Relaxed surfaces of LaAlTeO6 (P-31c)

Miller indices refer to the conventional cell with roughly a = 5.1 Å, c = 10.5 Å. A slab's termination, or an adsorbate's site, needn't be the most stable one. Unless it was free, the lattice is the bulk crystal's, which may come from another functional.

A (10-12) slab (8 Al, 8 La, 48 O and 8 Te atoms), relaxed in r2SCAN+rVV10:
72
Lattice="5.059 0 0 0 13.6275 0 0 0 27.92" pbc="T T F"
O 3.956 0.065 7.942
O 1.52 7.093 7.873
O 3.156 2.761 8.031
O 0.511 9.713 7.996
O 4.086 6.399 8.52
Al 2.59 1.191 8.6
Te 0.064 8.013 8.603
O 1.579 13.126 8.621
La 4.791 3.923 8.765
La 2.545 10.951 8.911
O 0.899 1.791 9.17
O 3.425 8.669 9.224
Al 2.531 6.957 9.444
Te 5.036 0.121 9.476
O 1.961 5.168 9.838
O 4.482 11.929 9.952
O 3.482 1.026 10.222
O 0.972 7.881 10.235
O 4.239 4.115 11.099
O 1.722 10.943 11.121
O 3.259 6.801 11.193
O 0.702 13.592 11.26
Te 2.627 5.027 11.62
Al 0.105 11.838 11.701
O 1.699 3.389 12.036
O 4.249 10.171 12.065
La 2.518 1.079 12.419
La 5.021 7.855 12.499
O 1.099 5.72 12.576
O 3.631 12.513 12.614
Al 0.102 4.096 12.786
Te 2.638 10.876 12.831
O 4.439 2.402 13.235
O 3.643 5.133 13.269
O 1.921 9.15 13.26
O 1.083 11.894 13.316
O 1.447 1.276 14.604
O 0.608 4.02 14.66
O 3.946 8.037 14.651
O 3.15 10.767 14.685
Te 4.951 2.294 15.089
Al 2.427 9.073 15.134
O 3.958 0.657 15.306
O 1.431 7.45 15.344
La 2.568 5.315 15.421
La 0.011 12.09 15.501
O 3.34 2.999 15.855
O 0.831 9.781 15.883
Al 2.424 1.331 16.219
Te 4.962 8.142 16.3
O 4.33 6.368 16.727
O 1.827 13.205 16.66
O 0.807 2.227 16.799
O 3.35 9.054 16.821
O 1.558 5.288 17.685
O 4.106 12.143 17.698
O 3.106 1.24 17.968
O 0.569 8.002 18.082
Te 2.552 13.049 18.444
Al 5.057 6.213 18.476
O 4.163 4.5 18.696
O 1.631 11.378 18.75
La 5.043 2.219 19.009
La 2.798 9.246 19.155
O 0.95 0.043 19.299
Te 2.465 5.156 19.317
Al 4.999 11.978 19.32
O 3.502 6.77 19.4
O 2.019 3.457 19.924
O 4.432 10.409 19.889
O 1.01 6.076 20.047
O 3.633 13.104 19.978

A (11-24) slab (12 Al, 12 La, 72 O and 12 Te atoms), relaxed in r2SCAN+rVV10 with the first 36 atoms held:
108
Lattice="8.7625 0 0 0 14.5363 0 0 0 25.3146" pbc="T T F"
O 8.753 4.838 11.452
O 0.009 12.106 11.452
La 0 0 11.749
Te 1.46 3.634 11.749
Al 7.302 3.634 11.749
O 2.736 5.071 11.693
O 6.035 5.061 11.682
La 0 7.268 11.749
Al 1.46 10.902 11.749
Te 7.302 10.902 11.749
O 2.727 12.329 11.682
O 6.026 12.34 11.693
O 2.736 2.197 11.806
O 6.035 2.208 11.817
O 2.727 9.476 11.817
O 6.026 9.465 11.806
O 8.753 2.43 12.046
O 0.009 9.698 12.046
O 4.372 6.599 13.268
O 4.39 13.867 13.268
O 1.654 6.821 13.498
O 7.118 6.832 13.509
O 1.645 14.1 13.509
O 7.109 14.089 13.498
La 4.381 1.761 13.565
O 1.654 3.968 13.633
O 7.118 3.957 13.622
Al 2.921 5.395 13.565
Te 5.842 5.395 13.565
La 4.381 9.029 13.565
O 1.645 11.225 13.622
O 7.109 11.236 13.633
Te 2.921 12.663 13.565
Al 5.842 12.663 13.565
O 4.372 4.191 13.862
O 4.39 11.459 13.862
O 0.025 1.058 7.617
O 8.737 8.326 7.617
O 5.858 6.157 7.909
O 2.904 13.425 7.909
O 6.181 1.305 8.075
O 2.584 1.738 8.065
O 2.582 8.573 8.075
O 6.178 9.006 8.065
Te 1.604 0.14 8.24
La 0.407 3.829 8.23
O 2.214 5.595 8.172
Te 7.159 7.408 8.24
La 8.356 11.097 8.23
O 6.549 12.863 8.172
Al 1.38 7.173 8.31
Al 7.383 14.441 8.31
O 8.527 6.073 8.484
O 0.236 13.341 8.484
O 4.469 3.089 9.617
O 4.293 10.357 9.617
La 4.085 5.506 9.662
La 4.678 12.774 9.662
O 7.281 3.234 9.823
O 1.482 10.502 9.823
Te 5.928 1.851 9.874
O 1.759 3.323 9.885
Te 2.834 9.119 9.874
O 7.004 10.591 9.885
Al 3.038 1.893 9.953
Al 5.725 9.161 9.953
O 7.162 0.326 10.094
O 1.722 0.484 10.073
O 1.6 7.594 10.094
O 7.041 7.752 10.073
O 4.425 0.657 10.175
O 4.337 7.926 10.175
O 8.719 1.103 15.14
O 0.044 8.371 15.14
O 2.66 1.277 15.241
O 5.982 1.434 15.221
O 6.103 8.545 15.241
O 2.781 8.703 15.221
O 6.14 5.706 15.429
Al 7.419 7.136 15.362
Te 1.547 7.178 15.44
O 2.622 12.974 15.429
Al 1.343 14.404 15.362
Te 7.216 14.446 15.44
O 2.9 5.795 15.492
O 5.863 13.063 15.492
La 8.466 3.523 15.653
O 0.088 5.94 15.698
La 0.297 10.791 15.653
O 8.674 13.208 15.698
O 4.146 2.956 16.831
O 4.617 10.224 16.831
Al 5.761 1.856 17.004
Al 3.002 9.124 17.004
Te 2.777 1.621 17.074
O 6.595 3.434 17.142
La 4.788 5.2 17.085
Te 5.985 8.889 17.074
O 2.168 10.702 17.142
La 3.975 12.468 17.085
O 6.963 0.456 17.239
O 1.8 7.724 17.239
O 1.797 0.023 17.25
O 6.966 7.291 17.25
O 1.477 2.872 17.405
O 7.285 10.14 17.405
O 4.356 0.702 17.698
O 4.406 7.971 17.698

A (10-11) slab (12 Al, 12 La, 72 O and 12 Te atoms), relaxed in r2SCAN+rVV10:
108
Lattice="10.1181 0 0 2.5295 11.3192 0 0 0 27.7592" pbc="T T F"
O 4.019 0.883 7.807
O 9.04 0.871 7.793
La 9.822 4.838 8.244
Al 2.573 1.655 8.434
O 1.068 2.649 8.358
O 7.711 5.789 8.4
Al 7.558 1.553 8.5
O 6.115 2.539 8.556
O 1.436 6.12 8.708
O 1.55 0.229 8.788
O 6.616 0.12 8.967
Te 10.144 1.268 9.318
Te 5.033 1.2 9.415
O 8.566 8.103 9.394
O 2.785 8.355 9.438
O 8.656 2.512 9.607
O 3.477 2.337 9.79
O 4.012 5.644 9.899
La 10.333 9.392 9.945
La 4.807 9.408 10.022
Te 7.725 6.589 10.115
Te 2.462 6.634 10.23
O 9.28 5.366 10.326
O 12.025 11.132 10.324
O 6.794 11.033 10.375
O 6.064 7.51 10.48
O 6.634 5.181 10.9
O 0.747 1.741 11.038
O 5.692 1.643 11.161
O 11.073 7.505 11.158
O 1.648 5.174 11.273
Al 5.072 6.081 11.386
O 3.623 7.257 11.749
Al 10.116 6.024 11.809
O 9.15 10.429 11.773
La 7.491 3.23 11.855
O 8.465 7.04 11.879
O 4.103 10.449 11.931
La 2.567 3.126 12.013
Al 5.011 0.091 12.095
Al 10.167 0.263 12.077
O 4.505 4.528 12.41
O 8.572 1.163 12.551
O 9.46 4.441 12.699
O 11.732 10.084 12.712
O 3.516 1.02 12.824
O 6.619 9.93 12.95
O 5.783 6.488 13.246
Te 10.148 10.987 13.316
O 10.613 6.481 13.547
O 6.015 0.663 13.617
Te 5.05 10.863 13.574
O 0.965 0.722 13.686
La 2.413 7.978 13.759
La 7.705 7.877 14
O 6.623 3.814 14.073
O 1.574 3.873 14.142
Te 5.068 4.992 14.185
O 9.623 9.374 14.212
Te 10.088 4.868 14.443
O 4.335 9.367 14.514
O 3.499 5.925 14.81
O 4.073 3.516 14.935
O 8.504 5.771 15.047
O 8.247 0.095 15.06
O 9.135 3.373 15.208
O 3.083 0.008 15.349
La 5.021 1.41 15.746
Al 7.54 4.273 15.682
Al 2.578 4.445 15.665
O 6.015 5.406 15.829
La 10.216 1.306 15.904
O 11.771 8.815 15.88
O 11.086 5.426 15.986
O 6.495 8.598 16.01
Al 10.12 9.831 15.951
Al 5.046 9.774 16.373
O 8.47 10.681 16.486
O 1.897 2.893 16.598
O 9.163 8.35 16.601
O 6.841 2.795 16.721
O 3.484 10.674 16.859
O 4.054 8.345 17.279
O 8.211 4.723 17.435
O 3.324 4.822 17.384
O 10.956 10.489 17.433
Te 7.656 9.221 17.53
Te 2.393 9.266 17.644
La 5.311 6.447 17.737
La 9.903 6.463 17.814
O 6.106 10.211 17.86
O 4.111 2.199 17.969
O 9.05 2.024 18.152
Te 2.556 3.336 18.344
O 7.333 7.5 18.321
Te 7.563 3.268 18.441
O 11.67 7.752 18.366
O 11.09 4.416 18.792
O 6.038 4.307 18.971
O 8.683 9.735 19.051
O 1.474 1.996 19.203
Al 5.015 2.881 19.325
Al 10.148 2.982 19.259
O 6.521 1.887 19.402
O 2.407 10.066 19.359
La 10.414 11.017 19.515
O 3.569 3.653 19.952
O 8.667 3.665 19.966

A (10-12) slab (12 Al, 12 La, 72 O and 12 Te atoms), relaxed in r2SCAN+rVV10 with the first 36 atoms held:
108
Lattice="5.059 0 0 0 13.6275 0 0 0 34.6309" pbc="T T F"
O 1.585 1.294 14.538
O 4.099 8.113 14.531
O 0.625 4.004 14.642
O 3.155 10.806 14.656
Te 0 2.239 15.078
Al 2.53 9.052 15.078
O 4.099 0.598 15.367
O 1.585 7.417 15.36
La 2.53 5.176 15.638
La 0 11.99 15.638
O 3.474 2.935 15.915
O 0.96 9.754 15.909
Al 2.53 1.3 16.197
Te 0 8.113 16.197
O 4.434 6.348 16.634
O 1.905 13.174 16.62
O 0.96 2.239 16.745
O 3.474 9.058 16.738
O 1.569 5.296 17.886
O 4.115 12.104 17.893
O 3.155 1.187 17.997
O 0.625 7.989 18.011
Al 0 6.235 18.434
Te 2.53 13.049 18.434
O 4.115 4.6 18.715
O 1.569 11.408 18.722
La 0 2.359 18.993
La 2.53 9.173 18.993
O 0.944 0.118 19.271
O 3.49 6.937 19.264
Te 2.53 5.296 19.552
Al 0 12.11 19.552
O 1.905 3.531 19.989
O 4.434 10.356 19.975
O 0.944 6.241 20.093
O 3.49 13.049 20.1
O 1.544 7.036 7.823
O 3.976 0.051 7.878
O 0.521 9.66 7.907
O 3.153 2.74 7.975
Al 2.602 1.162 8.528
O 4.104 6.347 8.51
Te 0.081 7.964 8.522
O 1.596 13.08 8.589
La 4.748 3.871 8.82
La 2.498 10.886 8.935
O 0.922 1.751 9.131
O 3.458 8.622 9.192
Te 5.044 0.086 9.419
Al 2.543 6.911 9.417
O 1.943 5.155 9.842
O 4.454 11.913 9.906
O 3.506 1.033 10.146
O 1.006 7.894 10.149
O 1.632 10.919 11.13
O 4.139 4.078 11.151
O 3.22 6.788 11.207
O 0.675 13.569 11.225
Te 2.545 5.032 11.66
Al 0.033 11.852 11.693
O 1.595 3.399 12.015
O 4.163 10.207 12.019
La 2.5 1.148 12.301
La 5.03 7.926 12.35
O 0.973 5.738 12.522
O 3.531 12.549 12.542
Al 0.016 4.103 12.815
Te 2.569 10.912 12.826
O 4.443 2.353 13.264
O 3.508 5.07 13.343
O 1.927 9.153 13.266
O 0.982 11.861 13.348
O 4.08 2.465 21.288
O 1.548 9.301 21.282
O 3.145 5.182 21.367
O 0.602 12.009 21.365
Al 2.514 3.432 21.816
Te 5.019 10.251 21.805
O 1.556 1.797 22.109
O 4.058 8.614 22.088
La 0.03 6.387 22.33
La 2.559 13.236 22.281
O 0.934 4.136 22.616
O 3.425 10.956 22.612
Al 2.497 9.311 22.937
Te 5.044 2.503 22.971
O 4.369 0.747 23.424
O 1.854 7.593 23.406
O 3.45 3.457 23.48
O 0.897 10.243 23.501
O 4.083 6.502 24.485
O 1.523 13.269 24.482
O 3.135 9.25 24.725
O 0.586 2.38 24.789
Al 5.045 0.624 25.214
Te 2.545 7.449 25.212
O 4.13 12.54 25.439
O 1.608 5.784 25.5
La 0.032 10.277 25.696
La 2.84 3.664 25.811
O 0.933 8.082 26.042
O 3.485 1.188 26.121
Al 4.987 6.373 26.103
Te 2.449 13.198 26.109
O 4.436 4.795 26.656
O 2.009 11.503 26.724
O 0.986 0.499 26.808
O 3.612 7.484 26.753
